Relaxed surfaces of CaNa3SbTe3Cs4 (C2/m)

Miller indices refer to the conventional cell with roughly a = 14.6 Å, b = 14.6 Å, c = 8.3 Å, beta = 90.0°. A slab's termination, or an adsorbate's site, needn't be the most stable one. Unless it was free, the lattice is the bulk crystal's, which may come from another functional.

A (001) slab (4 Ca, 16 Cs, 12 Na, 4 Sb and 12 Te atoms), relaxed in r2SCAN+D3(BJ):
48
Lattice="10.5793 0 0 -0.0047 10.5793 0 0 0 31.2487" pbc="T T F"
Cs 1.375 1.375 8.202
Cs 6.554 1.274 8.265
Cs 1.271 6.555 8.265
Cs 6.654 6.657 8.317
Te 3.989 3.991 9.501
Te 9.225 3.932 9.606
Te 3.928 9.227 9.606
Sb 9.3 9.304 9.55
Ca 9.273 1.306 11.295
Na 3.933 1.375 11.301
Na 1.374 3.934 11.301
Na 6.557 4.011 11.288
Na 4.008 6.559 11.288
Na 9.21 6.652 11.296
Na 6.648 9.213 11.296
Ca 1.301 9.273 11.295
Sb 1.288 1.288 12.993
Te 6.642 1.353 12.985
Te 1.35 6.643 12.985
Te 6.583 6.586 13.056
Cs 3.946 3.948 14.296
Cs 9.273 4.017 14.337
Cs 4.013 9.275 14.337
Cs 9.207 9.211 14.41
Cs 1.36 1.36 16.839
Cs 6.554 1.297 16.912
Cs 1.294 6.555 16.912
Cs 6.621 6.624 16.953
Te 3.984 3.986 18.193
Te 9.217 3.929 18.264
Te 3.925 9.219 18.264
Sb 9.279 9.284 18.255
Na 9.194 6.638 19.948
Na 6.634 9.197 19.948
Ca 9.266 1.298 19.954
Na 3.919 1.359 19.953
Na 1.357 3.92 19.953
Na 6.559 4.013 19.961
Na 4.01 6.561 19.961
Ca 1.294 9.266 19.954
Te 6.639 1.345 21.643
Te 1.342 6.64 21.643
Sb 1.268 1.268 21.698
Te 6.578 6.581 21.748
Cs 3.913 3.915 22.931
Cs 9.296 4.017 22.984
Cs 9.193 9.197 23.046
Cs 4.013 9.298 22.984

A (110) slab (2 Ca, 8 Cs, 6 Na, 2 Sb and 6 Te atoms), relaxed in r2SCAN+D3(BJ):
24
Lattice="8.6574 0 0 0.009 10.5793 0 0 0 24.4139" pbc="T T F"
Cs 5.724 9.316 8.106
Cs 5.847 3.921 8.158
Na 0.725 6.555 8.298
Na 0.671 1.38 8.445
Te 2.157 3.986 8.515
Te 2.032 9.231 8.527
Te 7.106 6.643 10.596
Sb 7.094 1.293 10.707
Na 0.144 3.946 10.858
Ca 0.125 9.263 10.92
Cs 3.247 1.363 11.097
Cs 3.188 6.57 11.147
Cs 5.479 4.01 13.266
Cs 5.42 9.216 13.317
Ca 8.541 1.316 13.494
Na 8.522 6.633 13.556
Sb 1.572 9.286 13.707
Te 1.561 3.937 13.818
Te 6.635 1.349 15.887
Te 6.51 6.593 15.899
Na 7.996 9.199 15.969
Na 7.941 4.025 16.116
Cs 2.943 1.263 16.308
Cs 2.819 6.658 16.256

A (001) slab (6 Ca, 24 Cs, 18 Na, 6 Sb and 18 Te atoms), relaxed in r2SCAN+D3(BJ) with the first 24 atoms held:
72
Lattice="10.5793 0 0 -0.0047 10.5793 0 0 0 39.9061" pbc="T T F"
Cs 1.36 1.36 16.847
Cs 6.557 1.294 16.906
Cs 1.291 6.558 16.906
Cs 6.624 6.627 16.954
Te 3.986 3.988 18.183
Te 9.216 3.931 18.268
Te 3.927 9.217 18.268
Sb 9.28 9.284 18.251
Ca 9.267 1.297 19.953
Na 3.922 1.365 19.953
Na 1.363 3.923 19.953
Na 6.554 4.009 19.953
Na 4.006 6.556 19.953
Na 9.196 6.642 19.953
Na 6.638 9.199 19.953
Ca 1.293 9.267 19.953
Te 6.633 1.347 21.638
Te 1.344 6.634 21.638
Sb 1.28 1.28 21.655
Te 6.574 6.577 21.723
Cs 3.936 3.937 22.952
Cs 9.269 4.007 23
Cs 4.003 9.27 23
Cs 9.2 9.204 23.059
Cs 1.375 1.375 8.202
Cs 6.554 1.274 8.265
Cs 1.271 6.555 8.265
Cs 6.654 6.657 8.317
Te 3.989 3.991 9.501
Te 9.225 3.932 9.606
Te 3.928 9.227 9.606
Sb 9.3 9.304 9.55
Ca 9.273 1.306 11.295
Na 3.933 1.375 11.301
Na 1.374 3.934 11.301
Na 6.557 4.011 11.288
Na 4.008 6.559 11.288
Na 9.21 6.652 11.296
Na 6.648 9.213 11.296
Ca 1.301 9.273 11.295
Sb 1.288 1.288 12.993
Te 6.642 1.353 12.985
Te 1.35 6.643 12.985
Te 6.583 6.586 13.056
Cs 3.946 3.948 14.296
Cs 9.273 4.017 14.337
Cs 4.013 9.275 14.337
Cs 9.207 9.211 14.41
Cs 1.353 1.353 25.496
Cs 6.547 1.289 25.569
Cs 1.286 6.548 25.569
Cs 6.614 6.617 25.61
Te 9.21 3.922 26.921
Te 3.977 3.979 26.85
Te 3.918 9.211 26.921
Sb 9.272 9.276 26.913
Ca 9.258 1.291 28.611
Na 3.912 1.352 28.61
Na 1.35 3.912 28.61
Na 6.552 4.006 28.618
Na 4.003 6.554 28.618
Na 9.186 6.631 28.605
Na 6.627 9.189 28.605
Ca 1.287 9.259 28.611
Te 6.632 1.338 30.3
Te 1.335 6.632 30.3
Sb 1.26 1.261 30.356
Te 6.571 6.574 30.405
Cs 3.906 3.907 31.589
Cs 9.289 4.01 31.641
Cs 4.006 9.291 31.641
Cs 9.185 9.189 31.704
